Relaxed point defects in Ge2Ga2O7 (P-1)

Each is one defect in a periodic cell, named by the atoms that it adds and removes. Nearby atoms may have rearranged, and its site needn't be the most stable one. Unless it was free, the lattice is the bulk crystal's, which may come from another functional.

One interstitial H atom (Ga20Ge20HO70, charge +1), loosely relaxed in r2SCAN:
111
Lattice="7.5739 -6.475 -0.0217 1.6011 9.0785 6.0238 -1.092 -1.4328 11.9545" pbc="T T T"
O 5.664 -3.358 0.901
O 2.34 0.736 1.908
O 7.432 -6.205 2.293
Ga 3.658 -0.622 2.328
Ga 4.719 -3.883 2.421
O 1.778 -1.748 2.569
O 7.177 -1.728 2.587
O 4.175 -2.183 3.383
Ga 1.204 -0.093 3.562
Ga 6.588 -0.04 3.575
O 6.085 -4.206 3.652
Ga 7.674 -3.302 3.657
O 3.933 2.276 3.692
O 1.44 1.826 4.069
O 3.057 -0.111 4.407
O 8.459 -0.08 4.394
Ge 5.143 -4.848 5.147
O 0.231 -0.595 5.07
O 5.638 -0.567 5.081
Ge 4.061 -1.601 5.204
Ge 2.982 1.639 5.188
Ge 8.377 1.69 5.17
Ge 1.901 4.893 5.222
O 2.416 -2.498 5.343
O 7.828 -2.47 5.358
O 5.653 4.035 5.379
O 5.111 -3.051 5.825
O 2.946 3.45 5.845
O 6.764 -4.829 6.127
O 4.599 1.676 6.159
O 2.43 8.191 6.161
O 1.878 1.097 6.611
O 7.291 1.128 6.61
Ge 6.734 -3.032 6.801
Ge 0.236 0.197 6.769
Ge 5.645 0.232 6.777
Ge 4.566 3.48 6.827
Ge 3.484 6.74 6.777
O 4.064 -0.805 6.896
O 1.901 5.714 6.893
O 1.239 -1.297 7.554
O 6.645 -1.262 7.562
O 4.477 5.245 7.578
O 2.872 -3.233 7.885
O 0.703 3.287 7.92
O 6.108 3.303 7.92
Ga 4.213 -4.565 8.294
O 5.803 -3.663 8.303
Ga 2.032 1.937 8.31
Ga 7.439 1.969 8.319
O 3.626 2.836 8.323
Ga 3.094 -1.321 8.403
Ga 0.911 5.217 8.38
O 0.13 0.775 8.587
O 5.531 0.804 8.593
O 2.55 0.374 9.363
O 7.95 0.404 9.367
Ga 7.158 -4.01 9.542
O 4.451 -1.662 9.649
Ga 0.631 -0.8 9.622
Ga 6.042 -0.757 9.634
Ga 4.978 2.484 9.564
O 2.306 4.882 9.59
Ga 3.906 5.775 9.637
O 1.972 -2.133 10.032
O 7.382 -2.096 10.068
O 5.2 4.398 10.071
O 3.604 -4.076 10.363
O 1.44 2.46 10.393
O 6.825 2.469 10.405
Ge 4.594 -5.577 11.149
O 6.179 -4.528 11.054
Ge 3.514 -2.313 11.129
O 3.992 1.973 11.087
Ge 1.41 4.266 11.053
Ge 2.428 0.93 11.165
Ge 7.823 0.983 11.185
O 0.785 0.049 11.328
O 6.185 0.078 11.342
O 5.652 -7.018 11.77
O 3.471 -0.504 11.821
O 1.307 5.994 11.821
O 5.164 -2.291 12.107
O 2.976 4.231 12.106
O 2.434 -2.872 12.563
O 0.384 3.531 12.627
O 5.657 3.67 12.613
Ge 6.117 -3.775 12.761
Ge -0.3 -0.527 12.772
Ge 5.1 -0.486 12.782
H 1.083 2.758 12.755
Ge 4.017 2.786 12.763
Ge 2.935 6.029 12.809
O 2.305 1.816 12.874
O 7.832 1.76 12.887
O -0.397 1.242 13.54
O 4.977 1.27 13.546
O 6.654 -0.671 13.856
O 4.165 -1.153 14.268
O 1.998 5.361 14.291
Ga 6.858 1.249 14.392
Ga 0.389 4.51 14.403
Ga 1.466 1.148 14.452
O 3.884 3.337 14.57
O 0.914 2.887 15.358
O 6.308 2.935 15.357
Ga 3.357 5.037 15.537
Ga 4.411 1.783 15.625
O 0.646 7.364 15.645
O 5.745 0.43 16.016
O 2.381 4.51 17.038

One interstitial H atom (Ga20Ge20HO70, charge -1), loosely relaxed in r2SCAN:
111
Lattice="7.5739 -6.475 -0.0217 1.6011 9.0785 6.0238 -1.092 -1.4328 11.9545" pbc="T T T"
O 5.689 -3.359 0.887
O 2.35 0.806 1.944
O 7.44 -6.177 2.291
Ga 3.668 -0.541 2.339
Ga 4.736 -3.831 2.416
O 7.145 -1.761 2.58
O 1.776 -1.728 2.6
O 4.185 -2.144 3.371
Ga 6.682 -0.063 3.553
Ga 1.22 -0.025 3.557
O 6.096 -4.179 3.659
Ga 7.684 -3.258 3.737
O 3.864 2.384 3.656
O 1.795 4.324 3.679
O 1.385 1.83 4.124
O 3.076 -0.074 4.398
O 8.428 -0.031 4.528
Ge 5.151 -4.841 5.139
O 0.252 -0.591 5.065
O 5.648 -0.543 5.065
Ge 2.95 1.707 5.146
O 3.453 5.957 5.137
Ge 4.068 -1.576 5.183
Ge 8.377 1.711 5.201
O 2.426 -2.491 5.344
O 5.651 4.034 5.37
Ge 1.815 4.959 5.353
O 7.732 -2.433 5.466
O 5.083 -3.047 5.834
O 2.917 3.481 5.902
O 6.752 -4.832 6.14
O 4.587 1.7 6.129
O 2.441 8.21 6.193
O 1.89 1.103 6.61
O 7.271 1.166 6.639
Ge 6.685 -3.027 6.846
Ge 0.254 0.2 6.76
Ge 5.641 0.252 6.763
Ge 4.558 3.498 6.815
Ge 3.498 6.775 6.812
O 4.067 -0.792 6.88
O 1.895 5.75 7.002
O 1.258 -1.3 7.545
O 6.616 -1.249 7.593
O 4.488 5.267 7.591
O 2.884 -3.247 7.871
O 0.693 3.266 7.929
O 6.112 3.329 7.919
Ga 4.184 -4.622 8.294
O 5.776 -3.701 8.315
Ga 2.047 1.942 8.305
Ga 7.458 1.989 8.336
O 3.633 2.854 8.312
Ga 3.107 -1.347 8.377
Ga 0.898 5.179 8.463
O 0.143 0.76 8.58
O 5.528 0.821 8.584
O 2.582 0.352 9.317
O 7.959 0.416 9.374
Ga 7.168 -4.033 9.533
Ga 5.015 2.521 9.518
O 4.468 -1.7 9.608
Ga 0.645 -0.819 9.608
Ga 6.032 -0.75 9.62
O 2.301 4.842 9.66
Ga 3.879 5.775 9.652
O 1.984 -2.15 10.023
O 7.388 -2.094 9.997
O 5.216 4.428 10.057
O 3.586 -4.093 10.369
O 1.454 2.419 10.371
O 6.858 2.477 10.394
O 6.169 -4.549 11.017
O 4.071 1.971 10.997
Ge 4.605 -5.591 11.146
Ge 3.529 -2.332 11.116
Ge 2.503 0.884 11.11
Ge 1.355 4.184 11.135
Ge 7.856 0.969 11.188
O 0.833 0.02 11.305
O 6.228 0.047 11.342
O 3.553 -0.553 11.745
O 5.668 -7.01 11.793
O 1.34 5.99 11.817
O 5.128 -2.321 12.104
O 2.968 4.189 12.134
O 0.135 3.701 12.457
O 2.434 -2.838 12.583
O 5.667 3.657 12.586
Ge 6.168 -3.761 12.722
Ge 4.048 2.725 12.715
Ge -0.251 -0.493 12.779
Ge 5.151 -0.527 12.787
O 2.616 1.542 12.782
Ge 2.943 6.006 12.812
O 7.86 1.745 12.889
O -0.354 1.271 13.493
O 5.084 1.25 13.532
O 6.701 -0.736 13.904
H 1.715 3.045 13.868
Ga 0.542 4.275 14.233
O 4.196 -1.12 14.285
Ga 1.497 1.463 14.303
O 1.991 5.43 14.333
Ga 6.893 1.188 14.394
O 3.964 3.341 14.553
O 6.334 2.91 15.366
Ga 4.422 1.755 15.606
Ga 3.335 5.01 15.563
O 0.654 7.38 15.679
O 5.747 0.437 16.028
